Relaxed point defects in Lu2MoO6 (C2/c)

Each is one defect in a periodic cell, named by the atoms that it adds and removes. Nearby atoms may have rearranged, and its site needn't be the most stable one. Unless it was free, the lattice is the bulk crystal's, which may come from another functional.

Lu in place of one Mo atom (Lu41Mo19O120, charge -3), loosely relaxed in r2SCAN:
180
Lattice="9.786 -5.4325 -4.9938 -4.7435 -5.4325 -9.9528 3.3617 10.865 -9.9644" pbc="T T T"
O 6.255 0.248 -22.799
Lu 4.697 1.3 -21.782
Lu 7.187 -1.119 -21.159
O 3.433 3.216 -21.146
Lu 9.705 1.294 -20.577
O 5.401 -0.225 -20.311
O 5.673 2.554 -20.252
Mo 4.063 3.912 -19.579
O 7.733 -2.533 -19.485
O 8.107 0.24 -19.513
Lu 3.845 -1.279 -19.291
O 8.188 3.05 -19.222
O 2.58 4.85 -19.248
Lu 6.328 1.142 -18.661
O 1.905 2.185 -18.665
Lu 6.33 -3.959 -18.619
O 10.679 2.198 -18.619
Lu 8.822 -1.242 -18.053
O 1.891 -0.57 -18.109
O 4.31 3.066 -17.994
Lu 0.702 4.141 -18.023
O 4.89 -2.55 -17.809
O 4.564 0.202 -17.81
Mo 8.44 3.952 -17.698
O 7.093 5.102 -17.41
O 4.575 -5.126 -17.344
O 4.417 5.854 -17.279
Mo 3.276 -3.938 -17.096
O 7.245 -0.266 -17.01
O 6.843 2.528 -16.993
O -0.842 5.22 -17.019
Lu 3.008 1.24 -16.799
O -0.72 2.385 -16.779
O 7.34 -3.187 -16.668
O 9.878 0.576 -16.725
O 1.808 5.841 -16.733
Lu 5.465 -7.013 -16.174
O 1.109 -2.238 -16.216
O 9.124 3.231 -16.174
Lu 5.397 3.992 -16.185
Lu 5.5 -1.237 -16.125
O 1.737 3.151 -16.108
O 1.033 0.523 -15.633
O 3.553 -3.062 -15.547
Lu 7.944 1.273 -15.542
O 3.864 -8.341 -15.367
O 11.774 5.221 -15.357
O 3.722 -0.264 -15.325
O 4.027 2.513 -15.309
Mo -0.421 1.492 -15.244
Mo 7.72 -4.075 -15.129
O -1.753 0.336 -14.991
O 3.677 -5.786 -14.851
O 6.307 -5.208 -14.909
O 6.336 5.752 -14.927
O 3.748 5.046 -14.79
O 6.372 -8.057 -14.561
Mo 2.393 -7.001 -14.648
Mo 2.418 3.884 -14.592
O 6.404 0.197 -14.532
O 6.042 -2.61 -14.414
O -1.492 -2.355 -14.383
O 0.917 -6.025 -14.281
Lu 2.15 -1.31 -14.302
O 6.552 3.054 -14.301
Lu 10.244 4.194 -14.308
O 9.085 -0.479 -14.241
O 0.971 4.867 -14.208
O 8.486 -3.03 -13.864
Lu 4.698 -9.636 -13.715
O 0.887 -3.22 -13.676
Lu 4.633 1.121 -13.681
O 0.241 2.215 -13.722
Lu 4.645 6.905 -13.651
Lu 4.599 -4.023 -13.594
O 9.005 2.242 -13.636
O 0.209 -0.564 -13.178
O 2.67 -7.806 -13.051
O 8.303 4.891 -13.116
Lu 7.12 -1.279 -13.047
O 2.685 3.008 -13.037
O 2.867 0.197 -12.851
Lu 6.854 -6.901 -12.848
O 3.146 -2.574 -12.791
Mo -1.275 -1.519 -12.796
O 11.29 2.896 -12.824
Mo 6.838 3.92 -12.754
O 3.167 8.265 -12.789
O -2.584 -0.343 -12.514
O 5.526 5.094 -12.465
O 11.01 0.341 -12.353
O 2.73 -5.146 -12.343
O 2.876 5.721 -12.336
O 5.336 -5.524 -12.208
O -2.868 -2.892 -12.193
Mo 1.492 -3.917 -12.098
Mo 9.691 1.518 -12.113
Mo 1.586 6.938 -12.103
O 5.192 -8.322 -11.965
O 5.553 -0.228 -12.049
O 5.228 2.525 -12.042
O 0.008 -4.866 -11.761
O 8.229 0.537 -11.755
Lu 1.321 1.273 -11.84
O 5.722 7.794 -11.787
O 5.673 -2.969 -11.695
O -0.625 -2.215 -11.255
Lu 3.812 -6.866 -11.185
O 8.224 -2.263 -11.245
Lu 3.787 -1.18 -11.17
O 7.509 3.203 -11.226
O 0.132 3.278 -11.217
Lu 3.787 3.917 -11.186
Lu 3.744 9.699 -11.189
O -0.591 0.575 -10.801
O 7.471 -5.063 -10.708
Lu 6.302 1.243 -10.569
O 9.944 2.369 -10.554
O 7.47 5.978 -10.624
Lu -1.969 -4.088 -10.531
O 1.756 -3.067 -10.539
O 1.816 7.812 -10.535
Mo 5.951 -4.143 -10.38
O 2.025 -0.202 -10.351
O 2.362 2.535 -10.34
Mo 5.98 6.906 -10.246
O 4.677 5.711 -9.999
O 10.152 -0.35 -9.873
O 2.04 5.099 -9.856
O 1.965 -5.736 -9.831
O 4.532 -5.108 -9.837
Mo 8.867 -1.576 -9.683
O -3.431 -5.326 -9.552
O 4.745 0.22 -9.567
Mo 0.714 3.925 -9.628
O 4.373 8.264 -9.551
O 4.186 -2.49 -9.459
Lu 0.402 -1.189 -9.327
O 7.374 -0.634 -9.319
O 4.902 3.039 -9.332
O 6.579 -3.352 -8.876
O -0.891 -3.133 -8.667
Lu 2.991 1.144 -8.717
O 7.372 2.19 -8.704
Lu 2.925 6.908 -8.695
Lu 2.814 -3.915 -8.647
O -1.331 -0.154 -8.428
O 6.567 -6.007 -8.141
O 9.045 -2.458 -8.122
Lu 5.409 -1.329 -8.121
O 1.047 3.065 -8.074
O 9.239 -5.263 -7.89
O 1.369 -2.488 -7.821
O 1.294 0.239 -7.817
Mo 5.154 3.912 -7.775
O 3.851 5.109 -7.515
Mo -0.273 -3.776 -7.059
O 3.918 -0.234 -7.064
O 3.58 2.548 -7.084
Lu 7.65 -4.212 -6.921
Lu -0.377 1.205 -6.932
O 3.913 -3.053 -6.789
O 6.555 0.543 -6.785
O -1.93 -2.488 -6.265
O 6.398 -2.245 -6.253
Lu 2.141 -1.172 -6.216
Lu 2.112 3.921 -6.216
O 5.726 -4.894 -5.673
Lu 4.608 1.245 -5.583
O 0.317 -3.086 -5.461
O 0.346 -0.252 -5.397
O 0.68 2.536 -5.358
Mo 4.272 -3.918 -5.251
O 3.03 0.226 -4.581
O 2.738 -2.539 -4.504
Lu -1.196 -1.379 -4.438
Lu 1.22 1.083 -3.756
O 5.001 -3.23 -3.738
Lu 3.755 -1.233 -3.055
O 2.126 -0.233 -2.101
